Relaxed point defects in ZnGeAsP (Cc)

Each is one defect in a periodic cell, named by the atoms that it adds and removes. Nearby atoms may have rearranged, and its site needn't be the most stable one. Unless it was free, the lattice is the bulk crystal's, which may come from another functional.

One interstitial P atom (As12Ge12P13Zn12, charge +2, atomic moments summing to 0.6 μB), loosely relaxed in r2SCAN:
49
Lattice="3.9189 -7.8627 5.4598 -3.9189 -7.8627 -5.4598 7.885 3.9314 -5.4929" pbc="T T T"
Zn 5.858 -6.891 -8.169
As 3.959 -2.937 -6.854
As 0.012 -6.871 -6.806
P 3.923 -6.853 -6.849
Ge 0.056 -8.89 -5.488
Zn 3.877 -8.725 -5.453
Ge 3.984 -4.944 -5.498
Zn 7.709 -4.937 -5.497
Zn -0.038 -4.848 -5.466
Zn 3.885 -0.904 -5.501
Ge 7.755 -0.854 -5.507
Zn 7.785 3.06 -5.466
As -1.957 -8.876 -4.123
P 1.954 -8.893 -4.113
As 5.918 -8.848 -4.131
P -1.96 -4.953 -4.122
As 1.983 -4.913 -4.114
P 5.871 -4.929 -4.102
P 2.023 -1.025 -4.097
As 5.835 -0.954 -4.072
P 5.89 2.93 -4.11
Zn 5.861 -10.877 -2.776
Zn 1.916 -6.964 -2.82
Ge -1.966 -6.868 -2.781
Ge 5.98 -6.849 -2.788
Zn 5.836 -3.014 -2.757
Ge 2.036 -10.783 -2.744
Zn 9.72 -7.129 -2.661
Ge 2.026 -2.92 -2.749
Ge 5.918 1.05 -2.728
Ge 9.858 -2.888 -2.57
As 0.024 -10.829 -1.388
P 3.955 -10.837 -1.399
P 7.833 -6.838 -1.369
P 3.923 -2.92 -1.384
As -0.015 -2.832 -1.416
As 3.942 -6.901 -1.347
P 0.002 -6.809 -1.291
As 7.81 -2.93 -1.315
Ge 0.032 -12.807 0.002
Ge 4.085 -8.977 -0.029
Ge 7.891 -4.953 0.011
Zn 3.929 -4.774 0.013
P 1.826 -6.917 0.077
P 1.87 -4.964 1.332
As 2.016 -8.862 1.398
As 5.899 -4.947 1.397
Zn 5.848 -6.989 2.731
P 3.954 -6.846 4.125

One interstitial P atom (As12Ge12P13Zn12, charge -2, atomic moments summing to 0.5 μB), loosely relaxed in r2SCAN:
49
Lattice="3.9189 -7.8627 5.4598 -3.9189 -7.8627 -5.4598 7.885 3.9314 -5.4929" pbc="T T T"
Zn 5.783 -7.644 -7.782
As 4.026 -2.975 -6.929
As -0.062 -6.919 -6.84
P 3.837 -6.911 -6.761
Ge -0.018 -8.953 -5.518
Ge 3.998 -4.943 -5.524
Zn -0.062 -4.843 -5.516
Zn 3.907 -0.972 -5.52
Zn 3.773 -8.831 -5.368
Zn 7.876 2.928 -5.396
As 5.946 -8.88 -4.154
P 5.929 -4.988 -4.175
As 1.982 -4.905 -4.158
As 5.98 -0.978 -4.187
P 1.858 -8.859 -4.066
P 5.876 2.829 -4.128
As -1.929 -9.277 -4.034
P -1.884 -4.861 -4.012
Ge -1.831 -6.929 -2.895
Zn 5.955 -3.034 -2.877
Zn 5.908 -10.942 -2.822
Ge 1.962 -10.801 -2.775
Ge 5.922 -6.887 -2.785
Zn 9.657 -6.902 -2.789
Ge 1.992 -2.879 -2.822
Zn 1.852 -6.919 -2.736
Ge 5.892 0.966 -2.732
Ge 9.84 -2.205 -2.109
P 4.002 -2.863 -1.588
As -0.091 -2.767 -1.562
P 3.954 -10.87 -1.525
As 3.911 -6.891 -1.404
P 7.813 -6.89 -1.388
P -0.028 -6.764 -1.364
As 0.006 -10.858 -1.346
As 7.752 -3.037 -1.228
Zn 3.919 -4.752 -0.169
Ge 0.04 -4.724 -0.174
Ge 3.962 -9.006 -0.148
Zn -0.053 -8.756 -0.096
Ge 7.824 -5.042 0.041
Ge 0.179 -12.82 0.077
P 1.949 -4.01 0.889
As 1.998 -8.949 1.237
P 2.068 -6.637 1.158
P 5.864 -8.873 1.256
As 5.796 -4.982 1.383
Zn 5.697 -7.03 2.735
P 3.956 -6.921 4.308

One interstitial As atom (As13Ge12P12Zn12, charge +1), relaxed in r2SCAN:
49
Lattice="3.9189 -7.8627 5.4598 -3.9189 -7.8627 -5.4598 7.885 3.9314 -5.4929" pbc="T T T"
Zn 5.87 -7.294 -8.072
As 0.058 -6.881 -6.865
P 3.913 -6.84 -6.878
As 3.984 -2.969 -6.901
Ge 0.28 -8.908 -5.609
Zn 3.991 -8.775 -5.532
Ge 4.034 -4.961 -5.52
Zn 7.859 -4.881 -5.479
Zn 0.003 -4.845 -5.476
Zn 3.889 -0.917 -5.544
P 2.116 -8.908 -4.16
P 5.934 -4.942 -4.153
As 5.918 -0.985 -4.197
As 5.984 -8.831 -4.15
As 2.038 -4.967 -4.138
P 1.997 -1.031 -4.143
P 5.495 -12.694 -3.998
P -1.868 -4.918 -4.039
As -1.319 -8.976 -3.826
Ge 2.024 -10.79 -2.774
Zn 1.956 -7.015 -2.778
Ge -1.871 -6.84 -2.751
Ge 5.964 -6.838 -2.788
Zn 5.9 -3.013 -2.83
Ge 2.154 -2.945 -2.828
Ge 5.946 1.039 -2.836
Zn 5.806 -10.774 -2.688
Zn 9.813 -6.937 -2.673
As 0.037 -10.809 -1.358
P 3.902 -10.783 -1.356
P 0.038 -6.967 -1.397
As 3.964 -6.899 -1.399
P 7.845 -6.841 -1.393
As 0.198 -3.101 -1.389
P 4.02 -2.98 -1.429
As 7.877 -2.947 -1.416
Ge 7.69 -4.94 -0.051
Ge 0.147 -12.755 0.033
Ge 3.978 -8.89 -0.012
Ge 0.074 -5.12 -0.033
Zn 3.821 -4.867 -0.048
Zn 11.132 -4.275 0.119
As 0.615 -2.151 0.834
P 1.958 -5.1 1.345
As 2 -8.924 1.383
As 5.755 -4.957 1.375
Zn 5.867 -7.019 2.717
Ge 2.007 -6.937 2.718
P 3.94 -6.763 4.063

One interstitial As atom (As13Ge12P12Zn12, charge +3), loosely relaxed in r2SCAN:
49
Lattice="3.9189 -7.8627 5.4598 -3.9189 -7.8627 -5.4598 7.885 3.9314 -5.4929" pbc="T T T"
Ge 5.899 -2.85 -8.132
Zn 6.057 -6.98 -8.014
P 3.9 -6.803 -6.812
As 3.925 -2.905 -6.778
As -0.063 -6.855 -6.746
Zn 7.724 3.364 -5.554
Ge 0.146 -8.928 -5.526
Zn 3.918 -8.759 -5.475
Ge 3.995 -4.907 -5.43
Zn -0.042 -4.797 -5.41
Zn 7.832 -4.839 -5.405
Zn 3.863 -0.851 -5.45
As 8.141 1.247 -4.238
P 5.853 -12.776 -4.074
P 1.994 -8.865 -4.109
As 5.918 -8.82 -4.101
As -1.905 -8.746 -4.15
As 1.974 -4.922 -4.068
P 5.908 -4.93 -4.096
P 1.963 -0.993 -4.082
As 5.899 -0.984 -4.114
P -1.951 -4.915 -4.036
Ge 2.083 -10.769 -2.759
Zn 5.881 -3.023 -2.756
Zn 5.863 -10.823 -2.719
Zn 1.948 -6.966 -2.746
Zn 9.719 -6.9 -2.726
Ge 5.931 -6.82 -2.73
Ge 2.084 -2.892 -2.747
Ge 5.832 1.026 -2.655
P 3.945 -10.796 -1.359
P -0.006 -7.005 -1.428
P 7.835 -6.84 -1.371
As 0.051 -3.049 -1.37
P 3.974 -2.948 -1.394
As 7.877 -2.906 -1.378
As 0.154 -10.763 -1.282
As 3.934 -6.882 -1.347
Ge 0.007 -5.156 -0.083
Ge 7.887 -4.926 -0.063
Ge 3.989 -8.885 -0.002
Zn 3.911 -4.838 -0.02
Ge 0.06 -12.758 0.06
P 1.934 -4.959 1.286
As 1.998 -8.817 1.396
As 5.93 -4.904 1.352
Zn 5.858 -6.937 2.689
Ge 1.972 -6.809 2.74
P 3.926 -6.681 4.009

One interstitial As atom (As13Ge12P12Zn12, charge -1), loosely relaxed in r2SCAN:
49
Lattice="3.9189 -7.8627 5.4598 -3.9189 -7.8627 -5.4598 7.885 3.9314 -5.4929" pbc="T T T"
Zn 5.767 -6.702 -8.181
As 3.952 -2.904 -6.899
As 0.004 -6.901 -6.847
P 3.896 -6.792 -6.805
Zn 7.591 -4.774 -5.551
Ge 0.059 -8.901 -5.475
Zn -0.029 -4.855 -5.514
Ge 3.948 -4.882 -5.467
Zn 3.954 -0.88 -5.504
Zn 3.851 -8.667 -5.382
As -1.983 -8.761 -4.154
P 5.947 2.865 -4.215
P 1.937 -8.824 -4.056
As 5.944 -8.793 -4.137
As 1.961 -4.916 -4.078
P 5.833 -4.932 -4.071
P 2.078 -1.024 -4.098
As 5.95 -0.979 -4.117
Zn 5.957 -10.919 -2.947
Ge -1.947 -6.774 -2.829
Ge 5.941 1.029 -2.764
Ge 2.039 -10.762 -2.742
Zn 1.862 -6.944 -2.659
Ge 5.844 -6.846 -2.691
Zn 5.853 -3.001 -2.737
Ge 2.04 -2.907 -2.739
Zn 9.784 -7.039 -2.603
Ge 9.784 -2.566 -2.58
P 4.086 -10.945 -1.601
As -0.039 -10.74 -1.438
P -0.112 -6.779 -1.399
P 7.824 -6.81 -1.391
P 3.934 -2.957 -1.355
As 0.038 -2.902 -1.374
As 3.835 -6.968 -1.179
As 7.787 -2.842 -1.246
Ge 4.182 -9.169 -0.095
Zn -0.047 -0.853 -0.094
Ge 0.046 -12.716 -0.035
Ge 0.084 -4.887 0.021
Ge 7.902 -4.927 -0.018
Zn 3.844 -4.824 0.085
As 2.115 -9.792 0.848
As 1.715 -7.463 0.826
P 1.963 -12.761 1.332
As 5.905 -4.916 1.369
P 1.934 -4.629 1.469
Zn 5.79 -6.963 2.705
P 3.88 -6.756 4.089

One interstitial As atom (As13Ge12P12Zn12, charge -3), loosely relaxed in r2SCAN:
49
Lattice="3.9189 -7.8627 5.4598 -3.9189 -7.8627 -5.4598 7.885 3.9314 -5.4929" pbc="T T T"
Zn 5.756 -7.016 -8.167
Ge 5.932 -2.909 -8.203
As 3.875 -2.903 -6.866
P 4.02 -6.875 -6.611
As -0.024 -6.828 -6.611
Ge 4.128 -4.861 -5.481
Ge -0.084 -8.877 -5.33
Zn 4.084 -8.833 -5.347
Zn -0.04 -4.768 -5.331
Zn 4.039 -0.578 -5.344
As 5.944 -2.091 -4.752
As 5.917 0.852 -4.371
P 1.989 -8.963 -4.166
As 2.091 -4.882 -4.126
P 6.022 -4.682 -4.115
P 2.056 -0.986 -4.129
As 6.03 -9.018 -3.972
As -2.093 -8.882 -3.999
Ge 5.994 -6.769 -2.984
Zn 2.026 -7.009 -2.895
Ge 2.02 -2.894 -2.758
Zn 5.808 -11.128 -2.675
Ge 1.997 -10.805 -2.738
Zn 9.788 -6.905 -2.739
Zn 5.803 -2.144 -2.406
Ge 5.957 0.263 -2.112
P 0.119 -6.925 -1.59
As 4.019 -6.864 -1.476
P 7.816 -6.731 -1.496
As 7.932 -2.776 -1.525
As -0.026 -10.826 -1.358
P 3.91 -10.803 -1.352
As 0.022 -2.965 -1.325
P 3.898 -2.846 -1.339
Ge 7.889 -4.759 -0.249
Ge 4.067 -8.834 -0.064
Zn -0.013 -8.741 -0.086
Ge 0.079 -5.096 -0.079
Zn 3.931 -4.842 -0.077
Zn -0.02 -0.778 -0.126
Ge 0.044 -12.847 0
P 9.783 -4.697 1.042
As 2.041 -8.83 1.302
P 2.007 -4.912 1.295
As 5.973 -4.9 1.276
P 1.935 -12.771 1.405
Ge 2.064 -6.801 2.642
Zn 5.991 -6.915 2.667
P 4.019 -6.776 3.952

One interstitial As atom (As13Ge12P12Zn12, charge +2, atomic moments summing to 0.6 μB), relaxed in r2SCAN:
49
Lattice="3.9189 -7.8627 5.4598 -3.9189 -7.8627 -5.4598 7.885 3.9314 -5.4929" pbc="T T T"
Zn 5.911 -7.153 -8.078
As 0.041 -6.877 -6.813
P 3.94 -6.834 -6.83
As 3.954 -2.948 -6.831
Ge 0.235 -8.906 -5.56
Zn 3.948 -8.76 -5.482
Ge 4.014 -4.953 -5.468
Zn 3.882 -0.889 -5.488
Zn 7.833 -4.854 -5.429
Zn -0.012 -4.838 -5.442
As 8.297 1.72 -4.667
As 5.912 -0.98 -4.152
P 2.059 -8.886 -4.107
As 5.953 -8.809 -4.112
As 2.013 -4.949 -4.097
P 5.915 -4.929 -4.106
P 1.986 -1.015 -4.102
P -1.907 -4.917 -4.039
P 5.513 -12.714 -3.912
As -1.54 -8.918 -3.922
Zn 5.877 -3.006 -2.782
Ge 2.143 -2.925 -2.789
Ge 2.032 -10.774 -2.739
Zn 1.949 -6.988 -2.737
Zn 9.757 -6.922 -2.7
Ge -1.93 -6.807 -2.691
Ge 5.948 -6.82 -2.74
Ge 5.95 1.007 -2.741
Zn 5.805 -10.746 -2.65
P 0.014 -6.976 -1.389
As 3.951 -6.886 -1.356
P 7.843 -6.839 -1.365
As 0.136 -3.119 -1.415
P 3.997 -2.965 -1.383
As 7.868 -2.92 -1.381
As 0.059 -10.76 -1.323
P 3.895 -10.773 -1.316
Ge 0.101 -12.714 0.048
Ge 3.97 -8.873 0.025
Ge 0.054 -5.128 -0.014
Zn 3.832 -4.859 -0.015
Ge 7.727 -4.929 -0.042
Zn 11.092 -4.12 0.177
As 1.986 -8.867 1.413
P 1.949 -5.023 1.359
As 5.795 -4.933 1.395
Zn 5.882 -6.996 2.734
Ge 1.989 -6.867 2.744
P 3.94 -6.701 4.065

One interstitial As atom (As13Ge12P12Zn12, charge -2, atomic moments summing to 0.6 μB), loosely relaxed in r2SCAN:
49
Lattice="3.9189 -7.8627 5.4598 -3.9189 -7.8627 -5.4598 7.885 3.9314 -5.4929" pbc="T T T"
Zn 5.771 -7.016 -8.193
As 4.001 -2.901 -6.802
P 4.016 -6.906 -6.656
As -0.016 -6.832 -6.62
Ge 4.126 -4.929 -5.466
Zn 4.065 -8.84 -5.356
Zn -0.027 -4.768 -5.351
Ge -0.08 -8.878 -5.338
Zn 3.995 -0.572 -5.343
As 5.878 -2.096 -4.762
As 5.952 0.843 -4.391
P 1.989 -8.961 -4.165
As 2.087 -4.889 -4.13
P 6.008 -4.768 -4.093
P 2.037 -0.968 -4.114
As 6.035 -8.96 -3.996
As -2.09 -8.875 -4.016
Zn 2.037 -7.01 -2.893
Ge 6 -6.782 -2.916
Zn 9.795 -6.899 -2.77
Ge 2.036 -2.892 -2.772
Zn 5.851 -10.995 -2.666
Ge 2.018 -10.804 -2.741
Ge -1.894 -6.839 -2.743
Zn 5.776 -2.203 -2.383
Ge 5.938 0.217 -2.14
P 0.139 -6.924 -1.577
As 4.013 -6.864 -1.459
P 7.851 -6.729 -1.474
As 7.92 -2.805 -1.513
As -0.014 -10.815 -1.379
As 0.03 -2.931 -1.375
P 3.934 -10.788 -1.346
P 3.875 -2.869 -1.316
Ge 7.911 -4.763 -0.192
Ge 4.054 -8.832 -0.051
Zn -0.032 -8.748 -0.083
Ge 0.032 -5.052 -0.137
Zn 3.898 -4.857 -0.052
Zn -0.033 -0.758 -0.129
Ge 0.055 -12.826 -0.018
P 9.813 -4.694 1.109
As 2.021 -8.824 1.294
P 1.94 -4.918 1.277
As 5.963 -4.902 1.284
P 1.947 -12.767 1.385
Ge 2.038 -6.799 2.633
Zn 5.978 -6.905 2.691
P 3.993 -6.763 3.948

One interstitial Zn atom (As12Ge12P12Zn13, charge +2), relaxed in r2SCAN:
49
Lattice="3.9189 -7.8627 5.4598 -3.9189 -7.8627 -5.4598 7.885 3.9314 -5.4929" pbc="T T T"
Zn 3.964 -4.946 -8.326
P 3.89 -6.853 -6.858
As -0.04 -6.902 -6.823
As 4.031 -2.969 -6.837
Ge 0.167 -8.945 -5.564
Zn 7.832 3.017 -5.551
Zn 3.938 -8.86 -5.477
Zn -0.025 -4.849 -5.474
Zn 7.853 -4.846 -5.491
Zn 3.86 -0.825 -5.451
Ge 3.988 -4.975 -5.373
As 5.916 -1.071 -4.162
P 2.006 -8.876 -4.126
As 5.955 -8.878 -4.141
As -1.827 -8.794 -4.132
P 5.943 -4.995 -4.122
As 1.96 -4.937 -4.075
P 1.961 -1.037 -4.122
Zn 5.787 -10.887 -2.766
Ge 2.033 -10.792 -2.771
Ge 5.951 -6.884 -2.761
Zn 9.809 -6.926 -2.775
Zn 5.844 -3.085 -2.78
Ge 5.818 0.915 -2.782
Zn -1.956 -10.896 -2.729
Zn 1.956 -6.983 -2.737
Ge -1.782 -6.771 -2.741
Ge 2.017 -2.919 -2.744
As 0.048 -10.8 -1.358
P 3.917 -10.809 -1.374
As 3.965 -6.898 -1.375
P 7.876 -6.87 -1.435
As 0.021 -2.953 -1.36
P 3.94 -2.985 -1.41
As 7.877 -2.951 -1.446
P 0.067 -6.863 -1.344
Ge 7.835 -4.957 -0.117
Ge 0.074 -12.818 -0.019
Ge 3.977 -8.901 -0.027
Ge 0.068 -4.953 -0.007
Zn 3.877 -4.867 -0.008
P 9.738 -5.003 1.316
As 5.901 -4.946 1.348
P 1.979 -12.763 1.352
As 1.984 -8.845 1.355
P 1.962 -4.927 1.361
Zn 5.799 -6.996 2.696
Ge 2.013 -6.841 2.704
P 3.906 -6.853 4.085

One interstitial Zn atom (As12Ge12P12Zn13, charge +1, atomic moments summing to 0.6 μB), relaxed in r2SCAN:
49
Lattice="3.9189 -7.8627 5.4598 -3.9189 -7.8627 -5.4598 7.885 3.9314 -5.4929" pbc="T T T"
Zn 3.959 -4.936 -8.285
Zn 5.905 -6.983 -8.219
As 0.012 -6.902 -6.841
P 3.91 -6.886 -6.834
As 4.022 -2.925 -6.806
Ge 0.175 -8.924 -5.552
Zn 7.828 3.028 -5.566
Zn 3.939 -8.846 -5.455
Zn -0.019 -4.854 -5.487
Zn 7.849 -4.849 -5.498
Ge 3.993 -4.975 -5.379
Zn 3.857 -0.83 -5.431
As -1.866 -8.831 -4.161
As 5.913 -1.071 -4.172
P 2.023 -8.891 -4.117
As 5.962 -8.882 -4.131
P 5.948 -4.996 -4.116
As 1.962 -4.936 -4.067
P 1.954 -1.023 -4.1
Zn 5.82 -10.883 -2.758
Ge 2.031 -10.798 -2.767
Zn 9.78 -6.951 -2.773
Ge 5.952 -6.888 -2.762
Ge -1.827 -6.797 -2.759
Zn 5.854 -3.078 -2.786
Ge 5.876 0.926 -2.802
Zn 1.944 -6.991 -2.738
Ge 2.02 -2.917 -2.737
As 0.036 -10.804 -1.369
P 3.929 -10.808 -1.382
P 0.043 -6.871 -1.365
As 3.959 -6.901 -1.377
P 7.857 -6.872 -1.413
As 0.008 -2.954 -1.376
P 3.953 -2.971 -1.415
As 7.87 -2.944 -1.424
Ge 7.847 -4.96 -0.095
Ge 0.068 -12.814 -0.025
Ge 3.977 -8.904 -0.02
Ge 0.053 -4.962 -0.024
Zn 3.867 -4.859 -0.023
P 1.98 -12.774 1.333
P 9.787 -4.977 1.295
P 1.95 -4.94 1.349
As 5.888 -4.936 1.333
As 1.978 -8.854 1.362
Zn 5.825 -6.964 2.709
Ge 2.001 -6.842 2.707
P 3.91 -6.841 4.069

One interstitial Ge atom (As12Ge13P12Zn12, charge +2), loosely relaxed in r2SCAN:
49
Lattice="3.9189 -7.8627 5.4598 -3.9189 -7.8627 -5.4598 7.885 3.9314 -5.4929" pbc="T T T"
Ge 5.933 -2.893 -8.193
P 3.896 -6.837 -6.824
As 3.958 -2.936 -6.815
As -0.089 -6.868 -6.732
Ge 0.103 -8.932 -5.497
Zn 3.913 -8.783 -5.482
Ge 3.998 -4.938 -5.46
Zn 3.877 -0.884 -5.486
Zn 7.827 -4.851 -5.442
Zn -0.048 -4.79 -5.421
Ge 7.994 1.149 -4.193
P 5.877 -12.785 -4.091
P 1.991 -8.883 -4.12
As -1.915 -8.812 -4.116
As 5.925 -8.841 -4.12
P -1.961 -4.935 -4.062
As 1.985 -4.928 -4.095
P 5.908 -4.945 -4.113
P 1.974 -1.007 -4.112
As 5.896 -1.003 -4.119
Ge 2.069 -10.782 -2.762
Zn 1.957 -6.975 -2.764
Zn 9.738 -6.937 -2.761
Ge 5.95 -6.84 -2.751
Ge 2.06 -2.906 -2.769
Zn 5.875 -10.844 -2.733
Zn 5.87 -3.045 -2.749
Zn -1.841 -10.921 -2.586
Ge 5.791 1.019 -2.644
P 3.951 -10.796 -1.379
P 0.005 -6.992 -1.441
As 3.951 -6.885 -1.373
P 7.856 -6.852 -1.389
As 0.03 -3.018 -1.417
P 3.95 -2.945 -1.398
As 7.889 -2.934 -1.393
As 0.128 -10.793 -1.3
Ge 0.034 -5.129 -0.103
Ge 7.903 -4.945 -0.057
Zn -0.082 -0.685 -0.126
Ge 0.059 -12.794 0.031
Ge 3.988 -8.889 -0.022
Zn 3.906 -4.848 -0.03
P 1.953 -4.978 1.303
As 5.927 -4.92 1.345
As 1.988 -8.849 1.366
Zn 5.845 -6.956 2.677
Ge 1.979 -6.843 2.706
P 3.917 -6.728 4.002

One interstitial Ge atom (As12Ge13P12Zn12, charge +1, atomic moments summing to 0.5 μB), loosely relaxed in r2SCAN:
49
Lattice="3.9189 -7.8627 5.4598 -3.9189 -7.8627 -5.4598 7.885 3.9314 -5.4929" pbc="T T T"
Zn 6.01 -7.028 -8.078
P 3.869 -6.838 -6.842
As 3.97 -2.924 -6.815
As -0.112 -6.87 -6.685
Ge 0.086 -8.931 -5.484
Zn 3.915 -8.788 -5.504
Ge 3.999 -4.941 -5.477
Zn 7.829 -4.846 -5.463
Zn 3.888 -0.893 -5.461
Zn -0.064 -4.786 -5.406
Ge 8.022 1.151 -4.218
P 5.921 -12.765 -4.121
P 1.999 -8.906 -4.136
As -1.904 -8.831 -4.066
As 5.925 -8.849 -4.119
As 1.988 -4.93 -4.1
P 5.91 -4.946 -4.119
P 1.97 -1.007 -4.1
As 5.916 -0.992 -4.115
Ge 2.068 -10.788 -2.76
Zn 1.95 -6.992 -2.785
Zn 5.861 -3.039 -2.763
Ge 2.057 -2.913 -2.76
Zn 5.887 -10.861 -2.734
Zn 9.726 -6.912 -2.724
Ge -1.952 -6.781 -2.733
Ge 5.953 -6.841 -2.748
Ge 5.751 1.031 -2.674
P 0.002 -6.984 -1.464
P 3.959 -10.804 -1.386
As 3.943 -6.887 -1.377
P 7.845 -6.845 -1.355
As 0.025 -3.024 -1.407
P 3.954 -2.944 -1.395
As 7.892 -2.936 -1.418
As 0.107 -10.794 -1.315
Ge 0.036 -5.15 -0.094
Zn -0.045 -0.665 -0.113
Ge 0.061 -12.785 0.031
Ge 3.992 -8.898 -0.024
Zn 3.9 -4.851 -0.021
Ge 7.918 -4.919 -0.044
P 1.956 -4.999 1.319
As 5.931 -4.924 1.346
P 1.952 -12.729 1.415
As 1.991 -8.874 1.36
Zn 5.846 -6.953 2.694
Ge 1.991 -6.867 2.689
P 3.918 -6.723 3.999

P in place of one Zn atom (As12Ge12P13Zn11, charge +3), relaxed in r2SCAN:
48
Lattice="3.9189 -7.8627 5.4598 -3.9189 -7.8627 -5.4598 7.885 3.9314 -5.4929" pbc="T T T"
Zn 5.865 -6.943 -8.218
P 3.94 -6.831 -6.872
As 0.005 -6.862 -6.803
As 3.964 -2.916 -6.841
Zn 3.861 -8.763 -5.498
Zn 7.863 -4.864 -5.49
Zn -0.031 -4.816 -5.476
P 3.92 -0.925 -5.479
Zn 7.834 3.053 -5.498
Ge 0.047 -8.858 -5.441
Ge 4.005 -4.991 -5.396
As 5.927 -8.89 -4.187
P 2.054 -0.983 -4.159
P 1.968 -8.863 -4.111
As -1.982 -8.837 -4.071
P 5.961 -4.976 -4.082
As 1.977 -4.927 -4.094
As 5.904 -1 -4.119
P 5.926 2.937 -4.115
Zn 5.788 -10.847 -2.783
Ge 5.906 -6.939 -2.774
Ge -1.847 -6.795 -2.76
Ge 2.003 -10.757 -2.749
Zn 1.919 -6.972 -2.743
Zn 5.825 -3.1 -2.698
Ge 2.091 -2.94 -2.741
Ge 5.897 1.083 -2.719
As 0.007 -10.805 -1.374
P 3.922 -10.798 -1.397
P 0.011 -6.876 -1.364
As 3.935 -6.862 -1.373
As 7.9 -2.975 -1.401
As 0.042 -2.892 -1.391
P 7.885 -6.945 -1.338
P 3.939 -2.903 -1.338
Ge 3.976 -8.89 -0.083
Ge 0.081 -4.939 -0.1
Ge 0.073 -12.823 -0.048
Zn 3.834 -4.826 -0.002
Ge 7.892 -4.938 0.051
P 1.969 -12.786 1.336
As 2.01 -8.865 1.386
P 1.904 -4.926 1.376
As 5.862 -4.904 1.358
Zn 1.956 -10.925 2.722
Zn 5.872 -6.905 2.72
Ge 2.016 -6.844 2.71
P 3.926 -6.872 4.058

P in place of one Zn atom (As12Ge12P13Zn11, charge +1), loosely relaxed in r2SCAN:
48
Lattice="3.9189 -7.8627 5.4598 -3.9189 -7.8627 -5.4598 7.885 3.9314 -5.4929" pbc="T T T"
Zn 5.872 -6.974 -8.249
P 3.921 -7.051 -6.934
As 0.016 -6.853 -6.798
As 4.026 -3.149 -6.671
P 3.834 -0.818 -5.684
Ge 0.062 -8.88 -5.466
Ge 4.031 -5.217 -5.516
Zn 7.846 -4.857 -5.479
Zn 7.831 3.049 -5.523
Zn 3.898 -8.797 -5.404
Zn -0.058 -4.826 -5.404
P 2.08 -0.957 -4.161
As 5.774 -0.969 -4.24
P 5.931 -12.735 -4.111
As -1.965 -8.863 -4.107
P 1.963 -8.868 -4.082
As 5.952 -8.893 -4.051
As 2.022 -4.965 -4.128
P 5.921 -5.022 -4.113
P -1.988 -4.949 -4.036
Zn 5.789 -3.065 -2.819
Ge 2.122 -2.938 -2.805
Ge 5.878 1.051 -2.792
Ge 2.003 -10.752 -2.702
Zn 1.908 -6.955 -2.725
Ge -1.938 -6.886 -2.704
Ge 5.993 -6.87 -2.701
Zn 9.781 -6.95 -2.724
Zn 5.928 -10.898 -2.632
As 7.854 -2.82 -1.463
P 3.936 -10.805 -1.354
P -0.011 -6.889 -1.376
As 3.956 -6.871 -1.378
As 0.064 -2.903 -1.434
P 3.958 -2.923 -1.375
As -0.008 -10.816 -1.344
P 7.9 -6.666 -1.247
Ge 0.03 -4.942 -0.117
Ge 0.048 -12.827 0.015
Ge 4.003 -8.881 -0.048
Zn 3.87 -4.835 -0.015
Ge 7.912 -4.736 0.005
P 1.914 -4.933 1.311
As 2.007 -8.853 1.383
As 5.899 -4.856 1.361
Zn 5.877 -6.889 2.717
Ge 2.006 -6.812 2.697
P 3.92 -6.839 4.057

As in place of one Zn atom (As13Ge12P12Zn11, charge +3), relaxed in r2SCAN:
48
Lattice="3.9189 -7.8627 5.4598 -3.9189 -7.8627 -5.4598 7.885 3.9314 -5.4929" pbc="T T T"
Zn 5.872 -6.945 -8.222
P 3.951 -6.838 -6.867
As 3.966 -2.991 -6.895
As 0.012 -6.867 -6.81
Zn 3.866 -8.758 -5.49
Zn 7.855 -4.864 -5.498
Zn -0.035 -4.823 -5.477
As 3.926 -0.935 -5.475
Zn 7.84 3.049 -5.494
Ge 0.057 -8.863 -5.449
Ge 4.004 -5.001 -5.406
As 5.927 -8.882 -4.175
P 1.971 -8.864 -4.111
As -1.968 -8.845 -4.083
P 5.952 -4.966 -4.095
As 1.975 -4.929 -4.101
As 5.984 -1.005 -4.065
P 5.927 2.936 -4.12
Zn 5.775 -10.852 -2.787
Ge 2.004 -10.76 -2.752
Ge 5.897 -6.916 -2.784
Ge -1.839 -6.807 -2.775
Zn 1.92 -6.97 -2.746
Zn 5.825 -3.107 -2.692
Ge 2.067 -2.952 -2.729
Ge 5.916 1.088 -2.711
As 0.009 -10.807 -1.375
P 3.916 -10.801 -1.394
P 0.012 -6.878 -1.367
As 3.934 -6.86 -1.37
P 7.882 -6.86 -1.394
As 7.9 -2.953 -1.398
As 0.033 -2.904 -1.377
P 3.934 -2.907 -1.344
Ge 3.952 -8.892 -0.081
Ge 0.097 -4.946 -0.091
Ge 0.068 -12.819 -0.04
Ge 7.895 -4.914 0.041
Zn 3.847 -4.825 -0.002
P 1.966 -12.786 1.34
As 1.992 -8.86 1.384
P 5.879 -8.852 1.36
P 1.922 -4.929 1.376
As 5.87 -4.907 1.356
Zn 1.96 -10.914 2.717
Zn 5.864 -6.899 2.731
Ge 2.018 -6.842 2.713
P 3.922 -6.868 4.07
